Relaxed point defects in HfNI (R-3m)

Each is one defect in a periodic cell, named by the atoms that it adds and removes. Nearby atoms may have rearranged, and its site needn't be the most stable one. Unless it was free, the lattice is the bulk crystal's, which may come from another functional.

One N vacancy (Hf16I16N15, charge +3), loosely relaxed in r2SCAN+rVV10:
47
Lattice="1.8439 -9.5813 0 -9.2196 -3.1938 0 0 -4.2584 -10.5071" pbc="T T T"
I -7.381 -14.85 -8.765
I -7.356 -8.538 -8.773
I -5.548 -11.71 -8.699
I -1.82 -11.735 -8.66
I -3.692 -8.504 -8.704
I -1.897 -5.353 -8.748
I -3.721 -14.925 -8.627
I 0.001 -8.477 -8.637
Hf 0.007 -4.259 -6.807
Hf -5.544 -13.831 -6.522
Hf -7.36 -10.63 -6.514
Hf -3.692 -10.638 -6.548
Hf 0.006 -10.644 -6.51
Hf -5.537 -7.467 -6.514
Hf -1.855 -7.44 -6.519
Hf -3.691 -4.262 -6.509
N -7.377 -12.808 -6.115
N -3.701 -12.758 -6.133
N -5.571 -9.558 -6.109
N -1.861 -9.577 -6.133
N -3.661 -6.372 -6.112
N -7.533 -6.498 -5.97
N 0.018 -6.192 -5.967
N -1.674 -3.293 -5.971
N -5.476 -13.82 -4.399
N -7.37 -10.735 -4.398
N -3.718 -10.621 -4.406
N -0.069 -10.617 -4.392
N -1.831 -7.504 -4.397
N -5.449 -7.407 -4.396
N -3.75 -4.209 -4.391
Hf -7.368 -12.815 -4.002
Hf -3.714 -12.72 -3.999
Hf -5.519 -9.589 -3.994
Hf -1.9 -9.585 -4
Hf -3.649 -6.374 -3.998
Hf 0.015 -6.664 -3.932
Hf -7.127 -6.262 -3.934
Hf -2.072 -3.064 -3.934
I -7.429 -8.485 -1.997
I -1.758 -5.285 -1.982
I 0.014 -2.216 -1.99
I -5.55 -11.711 -1.801
I -3.692 -8.494 -1.787
I 0.011 -8.582 -1.734
I -5.46 -5.285 -1.729
I -3.74 -2.101 -1.735

One N vacancy (Hf16I16N15, charge -3), relaxed in r2SCAN+rVV10:
47
Lattice="1.8439 -9.5813 0 -9.2196 -3.1938 0 0 -4.2584 -10.5071" pbc="T T T"
I -7.383 -14.933 -8.673
I -3.678 -14.903 -8.731
I -5.547 -11.705 -8.723
I -1.845 -11.706 -8.742
I -3.704 -8.508 -8.722
I -0.01 -8.537 -8.743
I -1.823 -5.315 -8.659
I -7.407 -8.505 -8.649
Hf -5.539 -13.835 -6.478
Hf 0.019 -10.651 -6.48
Hf -7.375 -10.622 -6.47
Hf -3.679 -10.649 -6.496
Hf -5.557 -7.464 -6.465
Hf -1.85 -7.443 -6.478
Hf -3.668 -4.269 -6.479
Hf 0.012 -4.261 -6.329
N -0.083 -12.725 -6.154
N -0.012 -6.5 -6.158
N -7.299 -6.324 -6.156
N -3.672 -12.758 -6.135
N -7.383 -12.748 -6.145
N -5.491 -9.602 -6.131
N -1.852 -9.602 -6.136
N -3.722 -6.401 -6.141
N -5.482 -13.803 -4.378
N -7.363 -10.711 -4.369
N -3.714 -10.627 -4.376
N -0.046 -10.611 -4.375
N -1.846 -7.506 -4.377
N -5.473 -7.42 -4.366
N -3.733 -4.228 -4.375
Hf -7.382 -6.391 -4.055
Hf 0.004 -6.381 -4.059
Hf -1.825 -3.2 -4.064
Hf -7.38 -12.829 -4.042
Hf -3.689 -12.751 -4.015
Hf -1.864 -9.587 -4.016
Hf -5.587 -9.549 -4.037
Hf -3.645 -6.353 -4.042
I -7.401 -8.493 -1.855
I -1.804 -5.298 -1.861
I 0.008 -2.153 -1.854
I -5.532 -11.705 -1.773
I -3.697 -8.518 -1.778
I 0.009 -8.521 -1.784
I -5.534 -5.318 -1.782
I -3.669 -2.126 -1.782

One N vacancy (Hf16I16N15, charge +1), relaxed in r2SCAN+rVV10:
47
Lattice="1.8439 -9.5813 0 -9.2196 -3.1938 0 0 -4.2584 -10.5071" pbc="T T T"
I -7.377 -14.899 -8.727
I -3.716 -14.914 -8.673
I -5.532 -11.713 -8.704
I -1.837 -11.713 -8.689
I -7.38 -8.513 -8.722
I -3.692 -8.517 -8.704
I -0.008 -8.507 -8.684
I -1.85 -5.33 -8.715
Hf 0.001 -4.255 -6.606
Hf -5.536 -13.838 -6.511
Hf -7.371 -10.64 -6.51
Hf -3.688 -10.642 -6.521
Hf 0.003 -10.645 -6.507
Hf -5.535 -7.456 -6.507
Hf -1.844 -7.445 -6.51
Hf -3.687 -4.259 -6.508
N -7.376 -12.789 -6.117
N -3.691 -12.772 -6.124
N -5.55 -9.57 -6.113
N -1.85 -9.581 -6.123
N -7.446 -6.432 -6.059
N -3.677 -6.382 -6.114
N 0.006 -6.311 -6.062
N -1.769 -3.235 -6.061
N -5.508 -13.832 -4.393
N -7.375 -10.679 -4.394
N -3.704 -10.634 -4.395
N -0.028 -10.639 -4.391
N -1.834 -7.468 -4.392
N -5.502 -7.426 -4.391
N -3.702 -4.232 -4.393
Hf -7.378 -12.789 -4
Hf -3.695 -12.756 -3.997
Hf -5.533 -9.58 -3.997
Hf -1.864 -9.582 -3.996
Hf 0.003 -6.476 -3.984
Hf -3.675 -6.379 -3.998
Hf -7.294 -6.343 -3.982
Hf -1.916 -3.152 -3.982
I -7.419 -8.484 -1.904
I -1.794 -5.295 -1.894
I 0.008 -2.18 -1.898
I -5.536 -11.71 -1.799
I -3.688 -8.502 -1.792
I 0.001 -8.539 -1.783
I -5.507 -5.313 -1.785
I -3.695 -2.116 -1.78

One N vacancy (Hf16I16N15, charge -1), relaxed in r2SCAN+rVV10:
47
Lattice="1.8439 -9.5813 0 -9.2196 -3.1938 0 0 -4.2584 -10.5071" pbc="T T T"
I -7.371 -14.914 -8.717
I -3.707 -14.911 -8.68
I -5.527 -11.715 -8.716
I -1.85 -11.716 -8.708
I -7.399 -8.512 -8.703
I -3.69 -8.512 -8.712
I -0.022 -8.506 -8.708
I -1.848 -5.328 -8.678
Hf -5.533 -13.857 -6.499
Hf -7.342 -10.66 -6.497
Hf -3.678 -10.644 -6.511
Hf 0.001 -10.605 -6.493
Hf -5.561 -7.465 -6.491
Hf -1.842 -7.381 -6.481
Hf -3.628 -4.276 -6.484
Hf -0.08 -4.303 -6.495
N -7.343 -12.792 -6.122
N -3.686 -12.782 -6.129
N 0.024 -12.676 -6.124
N -5.522 -9.574 -6.118
N -1.87 -9.574 -6.129
N -7.477 -6.432 -6.061
N -3.759 -6.41 -6.136
N 0.091 -6.432 -6.125
N -5.511 -13.836 -4.387
N -7.355 -10.674 -4.383
N -3.713 -10.644 -4.389
N -0.007 -10.606 -4.384
N -1.827 -7.513 -4.373
N -5.508 -7.428 -4.382
N -3.729 -4.192 -4.373
Hf -7.384 -12.777 -4.005
Hf -3.705 -12.756 -4.011
Hf -5.541 -9.579 -4.003
Hf -1.851 -9.602 -4.012
Hf -7.293 -6.354 -3.99
Hf -0.07 -6.401 -4.037
Hf -3.626 -6.346 -4.037
Hf -1.887 -3.251 -4.038
I -7.412 -8.489 -1.886
I -1.793 -5.305 -1.863
I 0.01 -2.173 -1.889
I -5.529 -11.713 -1.782
I -3.677 -8.497 -1.801
I 0.002 -8.507 -1.778
I -5.493 -5.308 -1.78
I -3.674 -2.117 -1.789

One N vacancy (Hf16I16N15, charge +2, atomic moments summing to 0.5 μB), loosely relaxed in r2SCAN+rVV10:
47
Lattice="1.8439 -9.5813 0 -9.2196 -3.1938 0 0 -4.2584 -10.5071" pbc="T T T"
I -7.374 -14.893 -8.743
I -5.534 -11.713 -8.695
I -1.84 -11.72 -8.671
I -7.377 -8.521 -8.746
I -3.687 -8.514 -8.695
I -0.011 -8.492 -8.656
I -1.861 -5.336 -8.733
I -3.719 -14.907 -8.647
Hf 0.005 -4.258 -6.716
Hf -5.539 -13.836 -6.517
Hf -7.367 -10.636 -6.514
Hf -3.689 -10.64 -6.532
Hf 0.005 -10.648 -6.51
Hf -5.535 -7.46 -6.512
Hf -1.847 -7.443 -6.515
Hf -3.687 -4.259 -6.51
N -7.377 -12.798 -6.115
N -3.695 -12.767 -6.126
N -5.561 -9.564 -6.11
N -1.852 -9.579 -6.125
N -3.669 -6.377 -6.112
N -7.486 -6.462 -6.026
N 0.011 -6.258 -6.027
N -1.724 -3.263 -6.027
N -5.494 -13.831 -4.396
N -7.378 -10.702 -4.396
N -3.71 -10.628 -4.399
N -0.046 -10.636 -4.392
N -1.828 -7.482 -4.394
N -5.482 -7.415 -4.394
N -3.719 -4.219 -4.392
Hf -7.374 -12.8 -3.999
Hf -3.704 -12.741 -3.996
Hf -5.527 -9.585 -3.994
Hf -1.879 -9.584 -3.996
Hf 0.007 -6.553 -3.958
Hf -3.664 -6.376 -3.996
Hf -7.223 -6.309 -3.959
Hf -1.98 -3.117 -3.957
I -7.414 -8.494 -1.938
I -1.788 -5.299 -1.923
I 0.017 -2.182 -1.929
I -5.544 -11.708 -1.802
I 0.006 -8.555 -1.771
I -3.692 -8.5 -1.791
I -5.49 -5.3 -1.771
I -3.719 -2.107 -1.765

One N vacancy (Hf16I16N15, charge -2, atomic moments summing to 0.6 μB), relaxed in r2SCAN+rVV10:
47
Lattice="1.8439 -9.5813 0 -9.2196 -3.1938 0 0 -4.2584 -10.5071" pbc="T T T"
I -7.381 -14.925 -8.697
I -3.687 -14.91 -8.716
I -5.555 -11.696 -8.713
I -1.829 -11.722 -8.717
I -7.39 -8.515 -8.659
I -3.712 -8.509 -8.713
I -0.004 -8.526 -8.728
I -1.836 -5.316 -8.68
Hf -5.528 -13.811 -6.49
Hf 0.017 -10.655 -6.493
Hf -7.387 -10.604 -6.476
Hf -3.681 -10.647 -6.499
Hf -5.578 -7.461 -6.472
Hf -1.866 -7.465 -6.49
Hf -3.667 -4.266 -6.491
Hf 0.047 -4.284 -6.406
N -7.393 -12.766 -6.134
N -3.658 -12.764 -6.128
N -5.49 -9.598 -6.133
N -1.843 -9.612 -6.128
N -0.053 -6.471 -6.149
N -3.712 -6.382 -6.132
N -7.354 -6.303 -6.147
N -1.83 -3.196 -6.114
N -5.49 -13.804 -4.385
N -7.381 -10.716 -4.371
N -3.721 -10.625 -4.376
N -0.037 -10.634 -4.383
N -1.848 -7.498 -4.384
N -5.477 -7.397 -4.368
N -3.708 -4.223 -4.383
Hf -7.378 -12.817 -4.024
Hf -3.69 -12.748 -4.007
Hf -1.866 -9.59 -4.007
Hf -5.597 -9.543 -4.036
Hf -7.35 -6.406 -4.044
Hf -3.65 -6.361 -4.025
Hf 0.029 -6.396 -4.049
Hf -1.865 -3.181 -4.028
I -7.415 -8.489 -1.865
I -1.79 -5.294 -1.868
I 0.008 -2.177 -1.865
I -5.535 -11.693 -1.782
I -3.701 -8.512 -1.788
I 0.001 -8.521 -1.791
I -5.522 -5.312 -1.786
I -3.685 -2.121 -1.773

One I vacancy (Hf16I15N16, charge +1), relaxed in r2SCAN+rVV10:
47
Lattice="1.8439 -9.5813 0 -9.2196 -3.1938 0 0 -4.2584 -10.5071" pbc="T T T"
I -3.704 -14.898 -8.716
I -7.43 -14.829 -8.722
I -5.619 -11.707 -8.724
I -1.826 -11.656 -8.716
I -7.415 -8.568 -8.719
I -3.598 -8.528 -8.709
I -1.788 -5.393 -8.709
Hf -5.542 -13.829 -6.546
Hf -7.319 -10.618 -6.452
Hf -3.669 -10.629 -6.532
Hf -5.532 -7.432 -6.514
Hf -3.701 -4.263 -6.513
Hf -0.002 -4.277 -6.533
Hf 0.006 -10.701 -6.449
Hf -1.879 -7.427 -6.442
N -7.453 -12.727 -6.162
N -1.753 -9.539 -6.158
N 0.01 -6.485 -6.158
N -3.707 -12.755 -6.139
N -5.484 -9.556 -6.111
N -7.402 -6.381 -6.14
N -3.715 -6.371 -6.099
N -1.843 -3.245 -6.111
N -5.565 -13.816 -4.43
N 0.013 -10.693 -4.376
N -7.326 -10.622 -4.378
N -3.63 -10.617 -4.415
N -5.553 -7.433 -4.394
N -1.87 -7.431 -4.369
N 0.009 -4.311 -4.417
N -3.711 -4.24 -4.393
Hf -7.373 -12.773 -3.996
Hf -3.695 -12.756 -4.01
Hf -5.497 -9.555 -3.979
Hf -1.824 -9.579 -3.986
Hf -7.394 -6.386 -4.011
Hf -3.719 -6.367 -3.968
Hf 0.01 -6.401 -3.988
Hf -1.847 -3.232 -3.978
I -5.509 -11.704 -1.824
I -7.371 -8.501 -1.805
I -3.681 -8.508 -1.8
I 0.018 -8.522 -1.832
I -5.544 -5.307 -1.82
I -1.84 -5.323 -1.799
I -3.683 -2.123 -1.805
I 0.01 -2.141 -1.818

One I vacancy (Hf16I15N16, charge -1), loosely relaxed in r2SCAN+rVV10:
47
Lattice="1.8439 -9.5813 0 -9.2196 -3.1938 0 0 -4.2584 -10.5071" pbc="T T T"
I -3.689 -14.911 -8.734
I -7.426 -14.822 -8.717
I -5.632 -11.712 -8.722
I -1.829 -11.649 -8.722
I -7.415 -8.56 -8.725
I -3.607 -8.535 -8.721
I -1.793 -5.387 -8.715
Hf -5.5 -13.854 -6.513
Hf -7.51 -10.714 -6.491
Hf -3.734 -10.662 -6.506
Hf -0.005 -10.488 -6.491
Hf -5.5 -7.472 -6.514
Hf -1.706 -7.527 -6.491
Hf -3.652 -4.27 -6.514
Hf -0.006 -4.205 -6.508
N -7.297 -12.814 -6.1
N -3.674 -12.796 -6.131
N -5.554 -9.583 -6.125
N -1.938 -9.625 -6.1
N -7.348 -6.388 -6.131
N -3.675 -6.394 -6.122
N -0.009 -6.281 -6.102
N -1.856 -3.174 -6.124
N -5.503 -13.85 -4.38
N -7.414 -10.659 -4.391
N -3.724 -10.674 -4.381
N 0.001 -10.599 -4.393
N -5.52 -7.455 -4.396
N -1.809 -7.466 -4.392
N -3.677 -4.259 -4.396
N 0.011 -4.2 -4.383
Hf -7.357 -12.783 -3.995
Hf -3.679 -12.786 -4.006
Hf -5.552 -9.59 -4.031
Hf -1.874 -9.591 -3.999
Hf -7.359 -6.383 -4.005
Hf -3.674 -6.392 -4.037
Hf -0.004 -6.352 -4
Hf -1.843 -3.166 -4.031
I -5.53 -11.72 -1.799
I -7.371 -8.506 -1.813
I -3.683 -8.521 -1.819
I -0.007 -8.512 -1.787
I -5.521 -5.308 -1.802
I -1.832 -5.304 -1.817
I -3.67 -2.135 -1.812
I 0.006 -2.122 -1.79

One Hf vacancy (Hf15I16N16, charge -4), loosely relaxed in r2SCAN+rVV10:
47
Lattice="1.8439 -9.5813 0 -9.2196 -3.1938 0 0 -4.2584 -10.5071" pbc="T T T"
I -3.679 -14.897 -8.793
I -1.879 -11.701 -8.784
I -0.009 -8.538 -8.795
I -5.532 -11.703 -8.721
I -3.705 -8.527 -8.726
I -7.394 -14.918 -8.607
I -7.383 -8.517 -8.596
I -1.838 -5.307 -8.611
Hf -5.521 -13.84 -6.516
Hf -7.374 -10.655 -6.509
Hf -3.666 -10.66 -6.504
Hf -0.009 -10.623 -6.514
Hf -1.837 -7.464 -6.52
Hf -5.525 -7.449 -6.506
Hf -3.709 -4.259 -6.516
N -3.698 -12.767 -6.127
N -7.365 -12.741 -6.114
N -0.331 -12.584 -6.093
N -5.461 -9.625 -6.108
N -1.859 -9.581 -6.128
N -0.003 -6.741 -6.087
N -3.713 -6.418 -6.117
N -7.073 -6.208 -6.084
N -5.559 -13.775 -4.358
N -3.638 -10.671 -4.372
N -7.311 -10.601 -4.355
N 0.038 -10.574 -4.37
N -5.534 -7.529 -4.356
N -1.907 -7.456 -4.362
N -3.726 -4.322 -4.372
N -0.013 -4.247 -4.327
Hf -7.427 -6.411 -4.103
Hf -0.003 -6.332 -4.107
Hf -1.818 -3.204 -4.111
Hf -3.686 -12.798 -4.011
Hf -7.366 -12.732 -4.011
Hf -5.503 -9.598 -4.008
Hf -1.821 -9.568 -4.012
Hf -3.719 -6.415 -4.017
I -5.507 -11.693 -1.756
I -7.37 -8.514 -1.757
I -3.677 -8.534 -1.774
I 0.011 -8.486 -1.794
I -5.542 -5.335 -1.807
I -1.856 -5.318 -1.794
I -3.67 -2.138 -1.826
I 0 -2.109 -1.768

One Hf vacancy (Hf15I16N16, charge -3, atomic moments summing to 0.7 μB), relaxed in r2SCAN+rVV10:
47
Lattice="1.8439 -9.5813 0 -9.2196 -3.1938 0 0 -4.2584 -10.5071" pbc="T T T"
I -3.682 -14.878 -8.816
I -1.919 -11.677 -8.799
I -3.691 -8.496 -8.756
I -0.022 -8.542 -8.819
I -7.418 -14.936 -8.654
I -5.556 -11.727 -8.749
I -7.405 -8.51 -8.656
I -1.834 -5.277 -8.651
Hf -5.508 -13.839 -6.487
Hf -7.368 -10.667 -6.494
Hf -3.664 -10.66 -6.48
Hf -0.018 -10.625 -6.487
Hf -1.832 -7.474 -6.49
Hf -5.51 -7.449 -6.491
Hf -3.711 -4.25 -6.488
N -7.367 -12.754 -6.118
N -3.697 -12.764 -6.12
N -0.32 -12.589 -6.094
N -5.461 -9.625 -6.116
N -1.86 -9.582 -6.121
N 0.001 -6.743 -6.093
N -3.704 -6.41 -6.12
N -7.068 -6.211 -6.09
N -5.557 -13.777 -4.354
N -3.638 -10.671 -4.365
N -7.308 -10.606 -4.359
N 0.037 -10.576 -4.364
N -5.529 -7.529 -4.359
N -1.904 -7.456 -4.358
N -3.724 -4.32 -4.366
N -0.007 -4.25 -4.326
Hf -7.424 -6.416 -4.095
Hf 0.002 -6.331 -4.099
Hf -1.81 -3.208 -4.097
Hf -3.685 -12.798 -3.99
Hf -7.366 -12.733 -3.999
Hf -5.501 -9.599 -4
Hf -1.821 -9.569 -3.99
Hf -3.718 -6.414 -4.002
I -5.505 -11.706 -1.757
I -7.372 -8.523 -1.771
I -3.668 -8.536 -1.771
I 0.007 -8.484 -1.792
I -5.547 -5.329 -1.801
I -1.85 -5.326 -1.801
I -3.661 -2.136 -1.819
I 0.001 -2.106 -1.779

One interstitial N atom (Hf16I16N17, charge +1), loosely relaxed in r2SCAN+rVV10:
49
Lattice="1.8439 -9.5813 0 -9.2196 -3.1938 0 0 -4.2584 -10.5071" pbc="T T T"
I -7.374 -14.922 -8.718
I -3.705 -14.887 -8.691
I -5.544 -11.704 -8.729
I -1.845 -11.705 -8.717
I -7.393 -8.515 -8.73
I -3.697 -8.502 -8.726
I -0.009 -8.52 -8.734
I -1.835 -5.322 -8.728
Hf 0.011 -4.296 -6.621
Hf -5.54 -13.826 -6.529
Hf -7.367 -10.654 -6.537
Hf -3.708 -10.623 -6.549
Hf -0.007 -10.638 -6.529
Hf -1.846 -7.456 -6.546
Hf -5.516 -7.428 -6.526
Hf -3.691 -4.23 -6.524
N -1.876 -9.588 -6.156
N -7.385 -12.81 -6.137
N -3.698 -12.737 -6.148
N -5.562 -9.528 -6.133
N -7.423 -6.4 -6.079
N 0.01 -6.426 -6.146
N -3.658 -6.335 -6.135
N -1.793 -3.2 -6.081
N -5.493 -13.784 -4.406
N -7.323 -10.714 -4.416
N -3.732 -10.609 -4.413
N -0.062 -10.578 -4.407
N -1.87 -7.496 -4.419
N -5.426 -7.408 -4.396
N -3.773 -4.21 -4.392
N -8.576 -7.721 -4.204
N -0.639 -4.53 -4.2
Hf -7.375 -12.792 -4.017
Hf -3.728 -12.708 -4.012
Hf -5.543 -9.566 -4.012
Hf -1.901 -9.56 -4.021
Hf 0.015 -6.58 -3.99
Hf -3.628 -6.356 -4.011
Hf -7.11 -6.261 -3.928
Hf -2.096 -3.058 -3.928
I 0.003 -2.165 -1.925
I -5.545 -11.701 -1.795
I -7.327 -8.513 -1.769
I -3.7 -8.476 -1.797
I -0.002 -8.545 -1.794
I -5.482 -5.263 -1.732
I -1.823 -5.318 -1.742
I -3.739 -2.064 -1.741

One interstitial N atom (Hf16I16N17, charge +3), relaxed in r2SCAN+rVV10:
49
Lattice="1.8439 -9.5813 0 -9.2196 -3.1938 0 0 -4.2584 -10.5071" pbc="T T T"
I -1.829 -11.671 -9.054
I 0.006 -8.581 -9.098
I -7.27 -14.959 -8.989
I -3.73 -14.892 -8.762
I -7.416 -8.528 -8.76
I -5.438 -11.698 -8.739
I -3.689 -8.512 -8.664
I -1.833 -5.385 -8.722
N 0.011 -10.657 -8.59
Hf -5.511 -13.815 -6.482
Hf -7.365 -10.643 -6.457
Hf -3.697 -10.611 -6.462
Hf -1.884 -7.455 -6.457
Hf -5.552 -7.442 -6.489
Hf -0.014 -4.282 -6.478
Hf -3.685 -4.268 -6.45
Hf 0.007 -10.649 -6.316
N -7.397 -12.783 -6.146
N -3.647 -12.742 -6.13
N -5.553 -9.573 -6.103
N -1.804 -9.601 -6.122
N -7.422 -6.365 -6.14
N -3.718 -6.377 -6.098
N -0.015 -6.443 -6.129
N -1.849 -3.167 -6.139
N -5.516 -13.808 -4.398
N -7.374 -10.655 -4.376
N -3.688 -10.609 -4.374
N -1.878 -7.463 -4.37
N -5.565 -7.437 -4.385
N -0.017 -4.284 -4.395
N -3.676 -4.248 -4.374
N 0.02 -10.645 -4.257
Hf -3.674 -12.752 -3.967
Hf -5.546 -9.564 -3.963
Hf -7.393 -6.378 -3.986
Hf -3.721 -6.385 -3.956
Hf -0.017 -6.408 -3.973
Hf -7.348 -12.764 -3.936
Hf -1.859 -9.573 -3.917
Hf -1.844 -3.211 -3.927
I -5.515 -11.708 -1.808
I -7.377 -8.505 -1.813
I -3.701 -8.511 -1.778
I 0.005 -8.508 -1.781
I -5.549 -5.307 -1.803
I -1.85 -5.332 -1.817
I -3.691 -2.13 -1.774
I 0.015 -2.136 -1.786

One interstitial N atom (Hf16I16N17, charge -1), loosely relaxed in r2SCAN+rVV10:
49
Lattice="1.8439 -9.5813 0 -9.2196 -3.1938 0 0 -4.2584 -10.5071" pbc="T T T"
I -1.896 -11.732 -9.588
I -7.466 -14.928 -8.693
I -3.722 -14.9 -8.694
I -5.532 -11.752 -8.703
I -3.703 -8.569 -8.698
I -0.064 -8.566 -8.696
I -7.419 -8.543 -8.728
I -1.909 -5.31 -8.69
N -1.881 -11.732 -7.543
Hf -5.613 -13.886 -6.485
Hf -7.388 -10.69 -6.513
Hf -3.602 -10.741 -6.541
Hf -0.171 -10.741 -6.538
Hf -5.543 -7.479 -6.509
Hf -1.884 -7.424 -6.487
Hf -0.003 -4.299 -6.49
Hf -3.738 -4.129 -6.534
N -3.833 -12.85 -6.059
N -7.441 -12.811 -6.125
N -5.554 -9.61 -6.134
N -1.891 -9.49 -6.061
N -7.395 -6.433 -6.113
N -3.734 -6.378 -6.122
N -0.004 -6.419 -6.117
N -1.788 -3.269 -6.053
N -5.626 -13.901 -4.361
N -7.384 -10.682 -4.398
N -3.683 -10.695 -4.402
N -0.092 -10.691 -4.396
N -5.55 -7.481 -4.394
N -1.876 -7.396 -4.37
N 0.015 -4.303 -4.361
N -3.735 -4.209 -4.395
Hf -7.443 -12.82 -4.033
Hf -3.755 -12.805 -3.98
Hf -5.544 -9.62 -4.045
Hf -1.888 -9.574 -3.991
Hf -7.401 -6.43 -3.988
Hf -3.725 -6.365 -4.03
Hf -0.009 -6.407 -3.999
Hf -1.865 -3.218 -3.98
I -3.747 -8.544 -1.857
I 0.002 -8.55 -1.85
I -5.551 -11.746 -1.804
I -7.39 -8.54 -1.78
I -5.567 -5.341 -1.796
I -1.872 -5.305 -1.832
I -0.027 -2.151 -1.779
I -3.742 -2.136 -1.749

One interstitial N atom (Hf16I16N17, charge -3), relaxed in r2SCAN+rVV10:
49
Lattice="1.8439 -9.5813 0 -9.2196 -3.1938 0 0 -4.2584 -10.5071" pbc="T T T"
I -1.852 -11.713 -8.799
I -7.381 -8.525 -8.77
I -7.404 -14.908 -8.738
I -3.687 -14.904 -8.734
I -5.521 -11.698 -8.738
I -3.698 -8.543 -8.738
I -0.002 -8.524 -8.738
I -1.862 -5.311 -8.741
Hf -5.606 -13.874 -6.525
Hf -7.362 -10.664 -6.527
Hf -5.514 -7.461 -6.527
Hf -1.852 -7.376 -6.527
Hf 0.074 -4.304 -6.518
Hf -3.562 -10.723 -6.446
Hf -0.139 -10.722 -6.448
Hf -3.692 -4.11 -6.449
N -3.844 -12.862 -6.206
N -5.559 -9.572 -6.152
N -1.848 -9.408 -6.204
N -1.691 -3.29 -6.201
N -7.384 -12.756 -6.145
N -7.354 -6.409 -6.146
N -3.713 -6.402 -6.144
N 0.025 -6.403 -6.147
N -1.846 -11.713 -5.277
N -5.524 -13.864 -4.405
N -7.399 -10.631 -4.403
N -5.558 -7.442 -4.402
N -1.819 -7.444 -4.405
N 0.023 -4.272 -4.397
N -3.843 -10.554 -4.35
N 0.155 -10.565 -4.346
N -3.685 -4.436 -4.348
Hf -3.55 -12.704 -4.104
Hf -1.84 -9.734 -4.103
Hf -1.969 -3.124 -4.105
Hf -7.303 -12.747 -4.025
Hf -5.607 -9.541 -4.031
Hf -3.681 -6.469 -4.024
Hf -7.391 -6.374 -4.022
Hf -0.021 -6.385 -4.023
I -5.51 -11.717 -1.811
I -7.378 -8.516 -1.781
I -3.668 -8.536 -1.808
I -0.002 -8.516 -1.816
I -5.531 -5.315 -1.812
I -1.833 -5.303 -1.814
I -3.683 -2.139 -1.756
I -0.013 -2.149 -1.81

One interstitial N atom (Hf16I16N17, charge +2, atomic moments summing to 0.7 μB), loosely relaxed in r2SCAN+rVV10:
49
Lattice="1.8439 -9.5813 0 -9.2196 -3.1938 0 0 -4.2584 -10.5071" pbc="T T T"
I -7.307 -14.948 -8.97
I -1.89 -11.765 -8.973
I 0.025 -8.476 -9.006
I -3.723 -14.879 -8.74
I -5.506 -11.7 -8.701
I -7.418 -8.507 -8.741
I -3.688 -8.519 -8.676
I -1.841 -5.359 -8.698
N 0.007 -10.641 -8.623
Hf -5.515 -13.82 -6.487
Hf -7.363 -10.647 -6.473
Hf -3.693 -10.623 -6.478
Hf -1.869 -7.457 -6.473
Hf -5.543 -7.444 -6.494
Hf -3.68 -4.268 -6.469
Hf -0.009 -4.281 -6.484
Hf 0.003 -10.652 -6.357
N -7.397 -12.792 -6.137
N -3.653 -12.753 -6.125
N -5.546 -9.573 -6.106
N -1.81 -9.601 -6.125
N -7.415 -6.367 -6.137
N -3.707 -6.382 -6.102
N -0.007 -6.434 -6.126
N -1.84 -3.17 -6.131
N -5.515 -13.814 -4.396
N -7.371 -10.656 -4.382
N -3.686 -10.62 -4.382
N -1.865 -7.461 -4.378
N -5.556 -7.436 -4.39
N -3.672 -4.25 -4.379
N -0.009 -4.281 -4.394
N 0.012 -10.646 -4.277
Hf -3.673 -12.759 -3.975
Hf -5.541 -9.569 -3.972
Hf -7.387 -6.379 -3.988
Hf -3.707 -6.386 -3.966
Hf -0.009 -6.406 -3.978
Hf -7.36 -12.77 -3.946
Hf -1.852 -9.578 -3.937
Hf -1.84 -3.205 -3.939
I -5.507 -11.708 -1.806
I -7.378 -8.503 -1.815
I -3.695 -8.517 -1.792
I -0.001 -8.506 -1.787
I -5.538 -5.316 -1.804
I -1.838 -5.329 -1.801
I -3.697 -2.13 -1.778
I 0.024 -2.138 -1.794

One interstitial N atom (Hf16I16N17, charge -2, atomic moments summing to 0.7 μB), loosely relaxed in r2SCAN+rVV10:
49
Lattice="1.8439 -9.5813 0 -9.2196 -3.1938 0 0 -4.2584 -10.5071" pbc="T T T"
I -1.887 -11.737 -9.766
I -7.479 -14.936 -8.69
I -3.712 -14.894 -8.689
I -5.521 -11.742 -8.7
I -3.693 -8.581 -8.699
I -0.072 -8.574 -8.69
I -7.413 -8.541 -8.747
I -1.918 -5.295 -8.689
N -1.887 -11.733 -7.372
Hf -5.632 -13.893 -6.477
Hf -3.554 -10.768 -6.545
Hf -0.225 -10.771 -6.544
Hf -7.379 -10.69 -6.509
Hf -5.536 -7.481 -6.506
Hf -1.885 -7.401 -6.48
Hf 0.016 -4.308 -6.483
Hf -3.742 -4.073 -6.536
N -7.429 -12.797 -6.122
N -5.571 -9.595 -6.136
N -1.897 -9.437 -6.055
N -7.387 -6.44 -6.112
N -3.737 -6.395 -6.12
N 0.009 -6.417 -6.116
N -3.88 -12.875 -6.047
N -1.747 -3.3 -6.045
N -7.38 -10.679 -4.392
N -3.68 -10.701 -4.396
N -0.101 -10.7 -4.392
N -5.551 -7.474 -4.389
N -1.868 -7.372 -4.362
N -3.743 -4.204 -4.387
N -5.644 -13.917 -4.347
N 0.036 -4.309 -4.35
Hf -5.539 -9.619 -4.059
Hf -7.455 -12.823 -4.046
Hf -3.762 -12.808 -3.985
Hf -1.892 -9.57 -4.002
Hf -7.396 -6.434 -3.986
Hf -3.724 -6.355 -4.043
Hf 0 -6.407 -3.998
Hf -1.861 -3.222 -3.989
I -0.017 -8.564 -1.885
I -3.749 -8.536 -1.9
I -1.878 -5.299 -1.861
I -5.562 -11.747 -1.801
I -7.386 -8.545 -1.759
I -5.557 -5.357 -1.784
I -0.041 -2.152 -1.764
I -3.721 -2.122 -1.732
